Relaxed structures from a DFT study of interstitial H near the interface of HfO2 on Si(001)

They can include metastable forms and reference structures, such as a clean host or a free molecule. Learned potentials proposed many of the starting structures, and made any amorphous part.

A periodic cell (H5Hf39O90Si104, charge -1), relaxed in r2SCAN:
238
Lattice="10.8885 0 0 0 10.8885 0 -0.3885 -0.5417 31.6355" pbc="T T T"
O 1.34 9.326 0.148
O 1.2 4.123 0.267
Si 7.647 8.364 0.366
Si 0.173 10.459 0.387
Si 5.375 10.701 0.419
Si 2.419 3.052 0.523
Si -0.008 5.168 0.644
Si 7.461 3.159 0.72
Si 5.841 4.953 0.71
Si 2.407 8.199 0.671
Si 1.251 1.29 1.665
Si 9.339 9.453 1.679
Si 6.557 1.316 1.831
Si 9.316 4.002 1.916
Si 3.989 4.079 1.914
Si 6.709 6.773 1.883
Si 3.943 9.479 1.864
Si 1.157 6.724 1.955
Si 8.028 -0.046 3.099
Si 10.739 2.577 3.134
Si 2.564 -0.012 3.164
Si 5.293 8.099 3.216
Si 10.641 8.126 3.187
Si 5.235 2.63 3.268
Si 2.599 5.417 3.259
Si 8.062 5.446 3.285
Si 9.37 1.274 4.531
Si 1.204 3.99 4.519
Si 1.169 9.494 4.509
Si 6.679 9.488 4.516
Si 3.894 1.286 4.612
Si 6.64 4.032 4.562
Si 3.923 6.777 4.612
Si 9.398 6.776 4.643
Si 5.304 -0.074 5.912
Si 10.713 -0.067 5.914
Si 2.546 2.668 5.933
Si 8.018 2.657 5.898
Si 5.276 5.378 5.937
Si 10.77 5.371 5.923
Si 2.528 8.138 5.914
Si 7.998 8.137 5.934
Si 1.188 1.304 7.266
Si 6.653 1.299 7.284
Si 3.91 4.023 7.311
Si 9.381 4.019 7.262
Si 1.214 6.743 7.307
Si 6.641 6.753 7.268
Si 3.922 9.467 7.269
Si 9.364 9.472 7.306
Si 2.561 -0.048 8.61
Si 10.746 2.672 8.626
Si 8.016 5.394 8.604
Si 5.259 8.078 8.626
Si 8.003 -0.061 8.668
Si 5.285 2.653 8.657
Si 2.565 5.384 8.692
Si 10.719 8.099 8.661
Si 3.891 1.291 10.008
Si 9.405 1.319 9.98
Si 1.19 4.009 10.047
Si 6.663 4.052 9.975
Si 3.944 6.734 10.049
Si 9.356 6.717 10.015
Si 6.607 9.429 9.989
Si 1.229 9.476 9.98
Si 5.221 -0.119 11.331
Si -0.114 -0.037 11.337
Si 8.076 2.728 11.29
Si 2.556 2.642 11.415
Si 5.308 5.349 11.402
Si 10.717 5.384 11.407
Si 7.945 8.046 11.354
Si 2.564 8.123 11.361
Si 6.704 1.278 12.456
Si 9.367 9.449 12.567
Si 1.212 6.774 12.722
Si 1.194 1.299 12.811
Si 3.889 4.043 12.763
Si 9.364 4.029 12.803
Si 6.616 6.702 12.817
Si 3.884 9.449 12.795
H 5.93 2.082 13.479
Si 8.021 -0.017 13.776
Si 10.671 8.126 13.95
Si 2.597 5.424 14.103
Si 2.541 -0.071 14.202
Si -0.12 2.719 14.187
Si 7.974 5.337 14.218
Si 5.208 8.047 14.164
Si 4.7 3.148 14.741
Si 6.681 9.577 15.134
Si 9.227 1.298 15.269
Si 9.449 6.753 15.407
Si 1.103 9.39 15.424
Si 1.327 4.081 15.54
Si 3.87 1.196 15.696
Si 6.601 4.06 15.72
Si 3.909 6.665 15.664
Si 8.116 8.349 16.425
Si 10.326 10.602 16.539
Si 5.56 -0.052 16.743
Si 0.315 5.853 16.705
Si 1.969 7.597 16.661
Si 7.682 2.258 16.77
Si 2.999 3.032 16.892
Si 5.173 5.221 17.205
O 9.181 9.492 17.197
O 6.63 1.084 17.323
O 6.99 7.671 17.343
O 4.095 4.034 17.805
O 10.589 0.45 17.997
H 8.425 2.757 17.954
O 5.037 9.864 17.981
H 2.133 8.037 18.067
O -0.048 5.426 18.224
O 2.376 2.465 18.36
O 5.75 5.843 18.619
Hf 5.988 8.035 19.046
Hf 9.225 10.265 19.293
Hf 1.001 1.444 19.42
O 7.729 9.007 19.414
O 1.68 10.342 19.517
O 3.908 7.929 19.589
Hf 3.68 10.031 19.693
O 10.557 2.863 19.78
O 8.066 0.922 19.886
O 4.305 1.104 19.907
O 8.564 6.189 19.855
O 5.95 3.056 20.036
Hf 10.096 4.887 19.968
Hf 3.89 3.221 20.078
O 10.13 8.779 20.277
O 2.464 4.611 20.484
Hf 6.816 5.01 20.456
O 8.484 3.804 20.639
O 5.491 9.791 20.629
O 10.481 0.408 20.768
Hf 6.219 0.993 20.753
O 6.522 7.204 20.807
O 2.059 1.998 21.059
O 4.803 5.116 21.05
Hf 3.331 6.655 21.13
Hf 8.406 7.893 21.183
Hf 9.21 2.04 21.364
O 0.338 5.3 21.543
Hf 0.852 9.616 21.455
O 1.507 7.679 21.572
O 2.936 10.116 21.622
O 7.654 9.893 21.888
O 7.313 1.988 22.18
O 4.009 2.932 22.199
Hf 1.674 3.832 22.268
O 4.395 7.72 22.335
O 9.131 6.359 22.42
O 6.887 4.956 22.502
O 5.249 0.53 22.634
O -0.225 2.85 22.554
Hf 3.211 0.923 22.708
Hf 5.719 9.13 22.718
O 10.164 8.746 22.822
O 3.025 5.475 22.93
Hf 0.157 6.787 22.99
Hf 4.99 4.544 23.193
O 1.042 -0.244 23.271
O 7.424 7.986 23.282
O 9.21 0.803 23.403
O 2.039 2.276 23.678
Hf 8.625 9.782 23.717
Hf 7.825 6.029 24.014
Hf 0.207 1.504 24.076
Hf 6.79 1.515 24.081
O 0.862 5.066 24.06
O 1.63 7.757 24.341
O 5.943 3.256 24.396
O 6.672 10.385 24.409
O 3.304 -0.217 24.473
O 5.714 6.01 24.509
O 4.975 8.612 24.744
O 9.934 6.68 24.839
Hf 2.615 6.023 24.941
O 3.648 4.265 25.077
O 8.546 4.433 25.213
Hf 1.662 9.613 25.237
O 0.248 2.883 25.534
O 5.148 1.348 25.604
O 8.851 9.632 25.711
O 0.729 0.427 25.792
O 7.992 1.533 25.77
Hf 10.518 4.827 25.759
O 7.651 7.042 25.859
Hf 4.786 10.291 25.873
Hf 5.674 7.275 26.083
Hf 4.395 3.02 26.374
O 1.413 5.68 26.546
O 3.662 6.854 26.488
Hf 9.408 7.789 26.566
O 0.344 8.739 26.72
O 3.057 9.511 26.769
Hf 7.809 3.303 26.851
O 5.949 4.202 26.889
O 6.234 9.219 27.046
Hf 8.01 -0.117 27.312
Hf 0.487 1.845 27.35
O 2.52 2.709 27.328
O 9.784 3.4 27.359
O 9.902 6.012 27.513
O 4.503 0.336 27.939
O 9.826 0.514 27.861
O 7.109 1.719 28.032
Hf 2.34 6.68 28.113
O 6.112 6.746 28.107
O 8.9 8.914 28.217
O 1.443 0.237 28.545
O 7.833 4.343 28.742
O 3.685 5.302 28.676
Hf -0.063 9.736 28.67
O 4.74 2.966 28.76
Hf 3.128 9.943 28.784
Hf 5.864 4.903 28.873
Hf 10.106 4.641 29.016
O 1.647 8.473 28.986
O 0.546 2.988 29.087
Hf 2.524 3.627 29.142
O 6.941 -0.431 29.192
O 1.212 5.378 29.185
O 4.387 8.461 29.243
Hf 6.369 8.491 29.167
Hf 5.637 1.179 29.275
O 7.492 7.347 30.473
O 10.224 10.233 30.51
O 4.444 -0.022 30.653
O 2.791 2.423 30.724
O 5.368 4.857 30.794
H 7.287 2.282 30.877
O 9.78 5.11 30.916
H 2.668 6.98 31.15
O 6.1 9.007 31.571

A periodic cell (H5Hf39O90Si104, charge +1), relaxed in r2SCAN:
238
Lattice="10.8885 0 0 0 10.8885 0 -0.3885 -0.5417 31.6355" pbc="T T T"
O 1.327 9.348 0.156
O 1.191 4.145 0.272
Si 7.64 8.38 0.377
Si 0.159 10.479 0.394
Si 5.361 10.708 0.42
Si 2.407 3.072 0.532
Si 10.869 5.188 0.643
Si 7.447 3.178 0.723
Si 5.828 4.971 0.714
Si 2.392 8.217 0.675
Si 1.235 1.313 1.665
Si 9.325 9.477 1.685
Si 6.536 1.337 1.83
Si 9.302 4.025 1.914
Si 3.974 4.106 1.917
Si 6.694 6.794 1.884
Si 3.927 9.499 1.866
Si 1.14 6.746 1.958
Si 8.013 -0.018 3.096
Si 10.726 2.602 3.13
Si 2.55 0.016 3.159
Si 5.28 8.124 3.213
Si 10.627 8.152 3.188
Si 5.218 2.658 3.268
Si 2.586 5.443 3.259
Si 8.05 5.473 3.279
Si 9.354 1.304 4.525
Si 1.189 4.016 4.514
Si 1.154 9.526 4.503
Si 6.663 9.518 4.509
Si 3.871 1.317 4.61
Si 6.626 4.067 4.556
Si 3.91 6.808 4.607
Si 9.379 6.806 4.638
Si 5.288 -0.04 5.898
Si 10.698 -0.034 5.907
Si 2.522 2.696 5.936
Si 8.005 2.694 5.884
Si 5.266 5.418 5.933
Si 10.753 5.399 5.907
Si 2.515 8.173 5.901
Si 7.985 8.173 5.926
Si 9.369 4.05 7.249
Si 1.16 1.333 7.274
Si 6.635 1.341 7.26
Si 3.896 4.059 7.293
Si 1.194 6.78 7.28
Si 6.63 6.799 7.267
Si 3.904 9.508 7.253
Si 9.347 9.509 7.296
Si 2.547 -0.019 8.604
Si 7.991 -0.003 8.642
Si 5.269 2.689 8.635
Si 10.71 2.704 8.634
Si 8.011 5.431 8.586
Si 5.25 8.14 8.615
Si 10.709 8.136 8.64
Si 2.537 5.42 8.656
Si 6.665 4.08 9.944
Si 3.878 1.333 9.991
Si 9.36 1.357 10.003
Si 1.174 4.049 10.023
Si 3.903 6.795 9.996
Si 9.356 6.75 9.993
Si 1.204 9.509 9.972
Si 6.583 9.528 9.972
Si -0.134 -0.004 11.33
Si 8.003 2.747 11.334
Si 5.247 5.361 11.308
Si 7.976 8.152 11.285
Si 5.217 -0.021 11.363
Si 2.538 2.68 11.387
Si 10.725 5.424 11.395
Si 2.549 8.161 11.352
Si 6.581 1.422 12.62
Si 6.396 6.954 12.552
Si 9.359 9.503 12.597
Si 3.929 4.027 12.734
Si 1.246 6.771 12.719
Si 1.192 1.324 12.789
Si 9.405 4.019 12.766
Si 3.846 9.526 12.768
H 7.262 6.117 13.63
Si 7.987 0.049 13.812
Si 10.697 8.138 13.957
Si 5.28 2.684 14.128
Si 2.642 5.414 14.093
Si 5.161 8.144 14.146
Si 2.53 -0.015 14.197
Si -0.113 2.71 14.182
Si 8.232 5.147 14.453
Si 6.696 9.581 15.148
Si 9.247 1.303 15.315
Si 1.125 9.411 15.435
Si 1.323 4.087 15.522
Si 9.539 6.782 15.49
Si 3.975 1.296 15.569
Si 3.934 6.709 15.628
Si 6.588 3.952 15.676
Si 8.103 8.329 16.458
Si 10.331 10.584 16.573
Si 2.026 7.632 16.67
Si 5.549 -0.049 16.758
Si 7.695 2.231 16.839
Si 0.407 5.86 16.775
Si 2.914 2.947 16.893
Si 5.144 5.202 17.125
O 9.173 9.474 17.197
O 6.95 7.635 17.319
O 6.649 1.046 17.354
O 4.022 4.02 17.547
O 4.979 9.86 17.949
O 10.586 0.412 18.028
H 8.394 2.789 18.019
H 2.229 8.083 18.063
O 2.338 2.299 18.269
O 0.038 5.41 18.271
O 5.723 5.752 18.545
Hf 5.971 7.986 19.062
Hf 9.23 10.221 19.325
O 7.725 8.961 19.394
Hf 1 1.391 19.48
O 1.671 10.283 19.541
O 3.908 7.872 19.586
Hf 3.673 9.988 19.715
O 10.573 2.829 19.785
O 8.579 6.129 19.837
O 8.089 0.892 19.885
O 4.342 1.046 19.926
O 5.988 3.004 20.027
Hf 10.118 4.847 20.003
Hf 3.959 3.154 20.248
O 10.121 8.729 20.305
O 2.494 4.541 20.497
Hf 6.841 4.937 20.47
O 5.499 9.703 20.609
O 8.514 3.764 20.689
O 10.49 0.366 20.79
Hf 6.253 0.87 20.78
O 6.527 7.111 20.759
O 2.1 1.958 21.076
O 4.827 5.043 21.072
Hf 3.339 6.601 21.152
Hf 8.395 7.84 21.18
Hf 9.212 1.991 21.404
Hf 0.863 9.567 21.486
O 0.364 5.27 21.56
O 1.529 7.636 21.585
O 2.956 10.056 21.638
O 7.641 9.886 21.873
O 7.306 1.923 22.191
O 4.07 2.857 22.263
Hf 1.671 3.803 22.305
O 4.427 7.659 22.335
O 9.15 6.339 22.41
O 6.914 4.929 22.511
O 5.245 0.438 22.643
O -0.213 2.818 22.563
Hf 3.201 0.846 22.764
Hf 5.709 9.099 22.762
O 3.046 5.425 22.945
O 10.195 8.731 22.852
Hf 0.172 6.762 23.012
Hf 5.029 4.523 23.246
O 7.433 7.96 23.246
O 1.085 -0.247 23.263
O 9.235 0.767 23.394
O 2.049 2.252 23.692
Hf 8.632 9.754 23.722
Hf 7.853 6.006 24.026
Hf 0.217 1.474 24.101
Hf 6.79 1.483 24.108
O 0.875 5.036 24.07
O 6.005 3.247 24.427
O 1.646 7.726 24.351
O 6.695 10.348 24.428
O 3.307 -0.264 24.503
O 5.743 5.994 24.519
O 9.943 6.655 24.841
O 4.983 8.59 24.756
Hf 2.629 5.99 24.963
O 3.68 4.239 25.101
O 8.561 4.419 25.216
Hf 1.665 9.569 25.283
O 0.263 2.858 25.549
O 5.135 1.327 25.588
O 8.886 9.617 25.707
O 0.735 0.395 25.803
O 8.012 1.512 25.764
Hf 10.529 4.801 25.777
O 7.665 7.046 25.845
Hf 4.79 10.269 25.907
Hf 5.688 7.255 26.104
Hf 4.398 2.989 26.416
O 3.673 6.836 26.494
O 1.423 5.661 26.557
Hf 9.421 7.77 26.581
O 0.364 8.701 26.745
Hf 7.81 3.29 26.85
O 3.064 9.485 26.797
O 5.951 4.191 26.901
O 6.244 9.199 27.052
Hf 8.025 -0.134 27.314
O 2.523 2.695 27.347
Hf 0.493 1.826 27.371
O 9.786 3.382 27.363
O 9.904 5.99 27.515
O 4.505 0.326 27.942
O 9.832 0.497 27.87
O 7.102 1.699 28.011
Hf 2.348 6.676 28.129
O 6.135 6.734 28.114
O 8.907 8.899 28.22
O 1.445 0.223 28.559
O 7.838 4.322 28.746
O 3.689 5.294 28.681
Hf -0.058 9.722 28.698
O 4.746 2.953 28.769
Hf 3.135 9.935 28.822
Hf 5.872 4.892 28.883
Hf 10.103 4.627 29.024
O 1.654 8.469 29.016
O 0.545 2.98 29.097
O 6.948 -0.441 29.195
Hf 2.521 3.627 29.157
O 1.213 5.374 29.19
O 4.392 8.441 29.244
Hf 6.376 8.481 29.177
Hf 5.648 1.167 29.279
O 7.495 7.354 30.49
O 10.206 10.248 30.518
O 4.427 -0.035 30.643
O 2.788 2.43 30.741
O 5.362 4.868 30.798
H 7.273 2.298 30.88
O 9.771 5.125 30.916
H 2.658 6.995 31.158
O 6.092 9.019 31.58

A periodic cell (H5Hf39O90Si104, net moment 1 μB), relaxed in r2SCAN:
238
Lattice="10.8885 0 0 0 10.8885 0 -0.3885 -0.5417 31.6355" pbc="T T T"
O 1.324 9.354 0.151
O 1.186 4.152 0.266
Si 7.634 8.386 0.377
Si 0.154 10.484 0.392
Si 5.354 10.711 0.42
Si 2.401 3.078 0.534
Si 10.864 5.194 0.642
Si 7.438 3.184 0.725
Si 5.821 4.978 0.714
Si 2.386 8.223 0.679
Si 1.228 1.32 1.666
Si 9.319 9.484 1.685
Si 6.527 1.342 1.831
Si 9.296 4.033 1.913
Si 3.967 4.114 1.919
Si 6.684 6.803 1.883
Si 3.92 9.507 1.87
Si 1.133 6.753 1.96
Si 8.006 -0.011 3.1
Si 10.72 2.61 3.133
Si 2.543 0.024 3.163
Si 5.274 8.132 3.219
Si 10.62 8.16 3.191
Si 5.21 2.666 3.271
Si 2.579 5.45 3.264
Si 8.04 5.482 3.277
Si 9.348 1.313 4.529
Si 1.182 4.023 4.52
Si 1.148 9.534 4.507
Si 6.657 9.526 4.517
Si 3.864 1.325 4.615
Si 6.619 4.078 4.556
Si 3.903 6.816 4.614
Si 9.368 6.813 4.639
Si 5.282 -0.029 5.906
Si 10.693 -0.026 5.914
Si 2.516 2.703 5.944
Si 7.999 2.709 5.884
Si 5.26 5.426 5.941
Si 10.741 5.407 5.909
Si 2.508 8.181 5.907
Si 7.978 8.179 5.934
Si 1.155 1.34 7.285
Si 6.631 1.361 7.26
Si 3.888 4.068 7.303
Si 9.362 4.058 7.26
Si 1.177 6.788 7.28
Si 6.624 6.805 7.278
Si 3.899 9.514 7.261
Si 9.341 9.519 7.304
Si 2.543 -0.012 8.616
Si 7.983 0.017 8.639
Si 5.268 2.702 8.646
Si 10.705 2.709 8.648
Si 8.007 5.438 8.602
Si 5.244 8.148 8.626
Si 2.521 5.432 8.655
Si 10.7 8.142 8.652
Si 3.879 1.34 10
Si 9.355 1.361 10.017
Si 1.169 4.057 10.034
Si 6.658 4.09 9.966
Si 3.893 6.79 9.995
Si 9.348 6.761 10.012
Si 1.201 9.512 9.984
Si 6.591 9.542 9.966
Si -0.134 -0.001 11.346
Si 5.241 5.392 11.307
Si 7.952 8.167 11.279
Si 5.221 -0.019 11.367
Si 2.541 2.689 11.394
Si 8.009 2.76 11.352
Si 10.712 5.42 11.412
Si 2.551 8.162 11.359
Si 6.584 1.424 12.627
Si 6.41 6.958 12.559
Si 9.354 9.493 12.597
Si 3.944 4.035 12.732
Si 1.246 6.769 12.725
Si 1.208 1.324 12.801
Si 9.415 4.008 12.805
Si 3.856 9.522 12.777
H 7.305 6.067 13.58
Si 7.995 0.047 13.815
Si 10.687 8.124 13.964
Si 5.286 2.691 14.137
Si 2.655 5.414 14.1
Si 5.175 8.139 14.122
Si 2.542 -0.016 14.192
Si -0.098 2.706 14.193
Si 8.28 5.079 14.521
Si 6.7 9.57 15.142
Si 9.249 1.309 15.316
Si 1.132 9.406 15.421
Si 1.333 4.095 15.537
Si 9.554 6.75 15.506
Si 3.988 1.291 15.578
Si 3.963 6.713 15.623
Si 6.608 3.927 15.693
Si 8.122 8.317 16.439
Si 10.337 10.581 16.557
Si 2.06 7.645 16.665
Si 5.564 -0.069 16.76
Si 7.686 2.21 16.849
Si 0.436 5.888 16.788
Si 2.929 2.952 16.901
Si 5.164 5.189 17.12
O 9.18 9.473 17.198
O 6.976 7.635 17.325
O 6.672 0.998 17.392
O 4.036 4.019 17.587
O 10.598 0.407 18.021
H 8.402 2.769 18.021
H 2.268 8.136 18.044
O 4.988 9.837 17.958
O 2.362 2.311 18.295
O 0.077 5.433 18.294
O 5.745 5.749 18.545
Hf 5.979 7.98 19.041
Hf 9.232 10.216 19.306
O 7.723 8.964 19.402
Hf 0.999 1.384 19.465
O 1.676 10.28 19.544
O 3.915 7.863 19.592
Hf 3.678 9.976 19.706
O 10.58 2.827 19.785
O 8.586 6.131 19.839
O 8.095 0.883 19.892
O 4.335 1.04 19.927
O 5.98 2.996 20.027
Hf 10.127 4.847 19.99
Hf 3.946 3.151 20.207
O 10.122 8.731 20.3
Hf 6.839 4.939 20.45
O 2.489 4.539 20.493
O 5.495 9.707 20.618
O 8.511 3.761 20.67
O 10.493 0.364 20.785
Hf 6.252 0.877 20.771
O 6.528 7.112 20.755
O 2.094 1.951 21.073
O 4.823 5.042 21.057
Hf 3.341 6.597 21.143
Hf 8.393 7.838 21.172
Hf 9.214 1.993 21.389
Hf 0.863 9.567 21.479
O 0.361 5.264 21.56
O 1.527 7.633 21.582
O 2.956 10.052 21.637
O 7.634 9.882 21.882
O 7.31 1.926 22.185
O 4.057 2.863 22.243
Hf 1.675 3.794 22.294
O 4.427 7.651 22.335
O 9.149 6.336 22.412
O 6.909 4.929 22.499
O 5.249 0.45 22.641
O -0.213 2.813 22.561
Hf 3.206 0.852 22.745
O 10.191 8.726 22.849
Hf 5.707 9.096 22.751
O 3.045 5.42 22.94
Hf 0.171 6.758 23.006
Hf 5.026 4.516 23.226
O 7.428 7.954 23.248
O 1.079 -0.257 23.265
O 9.23 0.762 23.396
O 2.05 2.245 23.689
Hf 8.629 9.748 23.716
Hf 7.847 6.001 24.017
Hf 0.217 1.47 24.093
Hf 6.791 1.478 24.096
O 0.875 5.033 24.068
O 1.647 7.722 24.348
O 5.998 3.24 24.411
O 6.687 10.346 24.429
O 3.31 -0.263 24.494
O 5.738 5.985 24.514
O 9.944 6.651 24.84
O 4.979 8.584 24.754
Hf 2.629 5.985 24.955
O 3.675 4.232 25.096
O 8.558 4.414 25.213
Hf 1.666 9.57 25.269
O 0.26 2.855 25.543
O 5.137 1.326 25.589
O 8.877 9.612 25.705
O 0.737 0.394 25.8
O 8.007 1.508 25.763
Hf 10.528 4.799 25.771
O 7.663 7.038 25.843
Hf 4.791 10.266 25.896
Hf 5.687 7.249 26.096
Hf 4.394 2.985 26.41
O 3.672 6.83 26.491
O 1.423 5.657 26.553
Hf 9.42 7.768 26.574
O 0.361 8.701 26.735
Hf 7.809 3.284 26.845
O 3.063 9.484 26.79
O 5.949 4.183 26.896
O 6.241 9.194 27.05
Hf 8.021 -0.139 27.309
O 2.52 2.689 27.344
Hf 0.491 1.823 27.364
O 9.785 3.379 27.359
O 9.903 5.988 27.512
O 4.505 0.322 27.938
O 9.83 0.494 27.864
O 7.104 1.696 28.013
Hf 2.348 6.672 28.123
O 6.131 6.729 28.111
O 8.908 8.895 28.216
O 1.443 0.22 28.555
O 7.836 4.32 28.742
O 3.687 5.288 28.676
Hf -0.061 9.719 28.693
O 4.744 2.949 28.768
Hf 3.133 9.932 28.813
Hf 5.869 4.887 28.879
Hf 10.102 4.625 29.021
O 1.65 8.465 29.006
O 0.542 2.976 29.093
O 6.946 -0.446 29.191
Hf 2.518 3.622 29.155
O 1.212 5.37 29.186
O 4.384 8.435 29.238
Hf 6.368 8.477 29.175
Hf 5.647 1.163 29.277
O 7.49 7.359 30.489
O 10.205 10.248 30.512
O 4.422 -0.036 30.638
O 2.783 2.433 30.742
O 5.361 4.87 30.793
H 7.258 2.304 30.879
O 9.77 5.129 30.909
H 2.654 7 31.163
O 6.084 9.022 31.574

A periodic cell (H5Hf39O90Si104, charge -1), relaxed in r2SCAN:
238
Lattice="10.8885 0 0 0 10.8885 0 -0.3885 -0.5417 31.6355" pbc="T T T"
O 1.319 9.355 0.149
O 1.182 4.156 0.26
Si 7.627 8.389 0.38
Si 0.15 10.488 0.393
Si 5.347 10.712 0.421
Si 2.395 3.082 0.539
Si 10.859 5.197 0.643
Si 7.43 3.187 0.728
Si 5.815 4.982 0.715
Si 2.38 8.227 0.685
Si 1.222 1.323 1.671
Si 9.314 9.489 1.688
Si 6.52 1.344 1.833
Si 9.291 4.037 1.915
Si 3.961 4.118 1.923
Si 6.676 6.807 1.885
Si 3.914 9.511 1.875
Si 1.126 6.755 1.965
Si 8.001 -0.008 3.106
Si 10.714 2.615 3.139
Si 2.538 0.029 3.17
Si 5.269 8.137 3.226
Si 10.614 8.163 3.197
Si 5.204 2.669 3.276
Si 2.574 5.454 3.271
Si 8.034 5.487 3.279
Si 9.343 1.317 4.537
Si 1.176 4.026 4.529
Si 1.144 9.537 4.516
Si 6.653 9.528 4.527
Si 3.86 1.33 4.624
Si 6.614 4.082 4.56
Si 3.899 6.819 4.623
Si 9.362 6.815 4.645
Si 5.279 -0.024 5.918
Si 10.688 -0.023 5.924
Si 7.995 2.716 5.891
Si 5.256 5.429 5.95
Si 10.733 5.41 5.918
Si 2.503 8.184 5.919
Si 7.975 8.181 5.944
Si 2.512 2.707 5.955
Si 1.152 1.342 7.297
Si 6.629 1.369 7.271
Si 3.884 4.071 7.314
Si 9.358 4.06 7.275
Si 1.169 6.79 7.291
Si 6.622 6.807 7.29
Si 3.898 9.515 7.273
Si 9.339 9.522 7.315
Si 2.542 -0.012 8.627
Si 7.981 0.019 8.648
Si 8.006 5.439 8.619
Si 5.242 8.15 8.637
Si 5.264 2.707 8.656
Si 10.701 2.711 8.661
Si 2.519 5.438 8.665
Si 10.697 8.146 8.663
Si 3.881 1.342 10.011
Si 9.356 1.357 10.03
Si 1.17 4.056 10.044
Si 6.653 4.089 9.98
Si 3.899 6.787 10.007
Si 9.351 6.764 10.028
Si 1.201 9.511 9.998
Si 6.597 9.537 9.975
Si 5.241 5.398 11.312
Si 7.947 8.167 11.285
Si -0.132 -0.003 11.358
Si 5.225 -0.023 11.373
Si 2.545 2.69 11.4
Si 8.014 2.764 11.357
Si 10.709 5.416 11.418
Si 2.557 8.161 11.366
Si 6.588 1.425 12.632
Si 6.415 6.954 12.566
Si 9.357 9.484 12.604
Si 3.955 4.028 12.735
Si 1.252 6.762 12.732
Si 1.213 1.326 12.813
Si 9.421 4.002 12.816
Si 3.865 9.516 12.784
H 7.316 6.048 13.588
Si 8.004 0.044 13.811
Si 10.688 8.116 13.962
Si 5.288 2.691 14.141
Si 2.671 5.406 14.103
Si 5.186 8.134 14.113
Si 2.551 -0.019 14.186
Si -0.099 2.712 14.202
Si 8.311 5.041 14.544
Si 6.702 9.57 15.136
Si 9.249 1.315 15.314
Si 1.137 9.403 15.409
Si 1.34 4.098 15.546
Si 9.562 6.734 15.503
Si 3.997 1.287 15.584
Si 3.982 6.71 15.623
Si 6.622 3.914 15.693
Si 8.134 8.316 16.417
Si 10.34 10.578 16.538
Si 2.076 7.651 16.653
Si 5.574 -0.076 16.757
Si 7.685 2.202 16.846
Si 0.447 5.902 16.786
Si 2.944 2.955 16.9
Si 5.177 5.177 17.112
O 9.186 9.471 17.198
O 7.002 7.632 17.328
O 6.685 0.977 17.41
O 4.05 4.012 17.621
O 10.608 0.402 18.012
H 8.403 2.766 18.016
H 2.284 8.159 18.027
O 5 9.826 17.966
O 2.381 2.319 18.311
O 0.095 5.45 18.302
O 5.765 5.744 18.542
Hf 5.987 7.976 19.017
Hf 9.234 10.215 19.288
Hf 0.999 1.38 19.447
O 7.72 8.969 19.408
O 1.681 10.28 19.546
O 3.921 7.858 19.593
Hf 3.684 9.97 19.696
O 10.585 2.828 19.782
O 8.593 6.137 19.842
O 8.099 0.88 19.893
O 4.33 1.038 19.929
O 5.974 2.993 20.027
Hf 10.134 4.85 19.976
Hf 3.936 3.151 20.167
O 10.121 8.734 20.295
Hf 6.837 4.944 20.431
O 2.485 4.541 20.487
O 5.491 9.713 20.626
O 8.509 3.762 20.651
O 6.529 7.115 20.746
O 10.496 0.365 20.778
Hf 6.252 0.885 20.762
O 4.821 5.046 21.042
O 2.087 1.949 21.067
Hf 3.343 6.597 21.134
Hf 8.391 7.838 21.163
Hf 9.216 1.997 21.373
Hf 0.864 9.57 21.47
O 0.358 5.261 21.558
O 1.524 7.633 21.578
O 2.957 10.052 21.636
O 7.626 9.885 21.889
O 7.316 1.931 22.177
O 4.045 2.872 22.225
Hf 1.68 3.789 22.281
O 4.428 7.647 22.333
O 9.147 6.338 22.414
O 6.906 4.935 22.487
O 5.253 0.466 22.64
O -0.212 2.811 22.557
Hf 3.21 0.861 22.726
Hf 5.704 9.099 22.742
O 10.187 8.725 22.846
O 3.045 5.418 22.935
Hf 0.17 6.756 22.999
Hf 5.025 4.514 23.207
O 7.421 7.952 23.247
O 1.073 -0.263 23.265
O 9.225 0.762 23.4
O 2.051 2.241 23.684
Hf 8.626 9.746 23.71
Hf 7.841 6 24.009
Hf 0.217 1.469 24.085
Hf 6.794 1.478 24.084
O 0.875 5.033 24.066
O 1.649 7.721 24.345
O 5.998 3.238 24.391
O 6.678 10.347 24.431
O 3.312 -0.26 24.484
O 5.733 5.98 24.511
O 9.945 6.651 24.839
O 4.975 8.581 24.752
Hf 2.629 5.982 24.948
O 3.672 4.227 25.093
O 8.556 4.413 25.21
Hf 1.668 9.573 25.257
O 0.257 2.854 25.538
O 5.137 1.331 25.589
O 8.868 9.61 25.703
O 0.739 0.396 25.797
O 8.002 1.507 25.763
Hf 10.526 4.8 25.767
O 7.661 7.035 25.84
Hf 4.793 10.268 25.886
Hf 5.685 7.247 26.09
Hf 4.388 2.983 26.409
O 1.422 5.655 26.549
O 3.671 6.827 26.488
Hf 9.419 7.768 26.567
O 0.358 8.705 26.725
Hf 7.807 3.281 26.842
O 3.063 9.486 26.782
O 5.947 4.177 26.893
O 6.238 9.193 27.048
Hf 8.017 -0.142 27.306
O 2.516 2.687 27.345
Hf 0.487 1.822 27.358
O 9.783 3.378 27.355
O 9.903 5.989 27.51
O 4.505 0.322 27.936
O 9.827 0.492 27.859
O 7.105 1.695 28.017
Hf 2.349 6.67 28.118
O 6.128 6.726 28.109
O 8.909 8.894 28.213
O 1.442 0.219 28.551
O 7.835 4.32 28.738
O 3.685 5.283 28.673
Hf -0.063 9.719 28.69
O 4.742 2.946 28.769
Hf 3.131 9.932 28.805
Hf 5.866 4.883 28.878
Hf 10.1 4.625 29.019
O 1.646 8.463 28.997
O 0.538 2.975 29.09
O 6.943 -0.451 29.189
Hf 2.513 3.62 29.157
O 1.212 5.369 29.182
O 4.375 8.428 29.23
Hf 6.36 8.474 29.176
Hf 5.646 1.161 29.279
O 7.486 7.361 30.489
O 10.206 10.249 30.508
O 4.417 -0.04 30.632
O 2.777 2.434 30.744
O 5.362 4.872 30.791
H 7.245 2.306 30.879
O 9.77 5.131 30.905
H 2.646 7.006 31.166
O 6.075 9.022 31.566
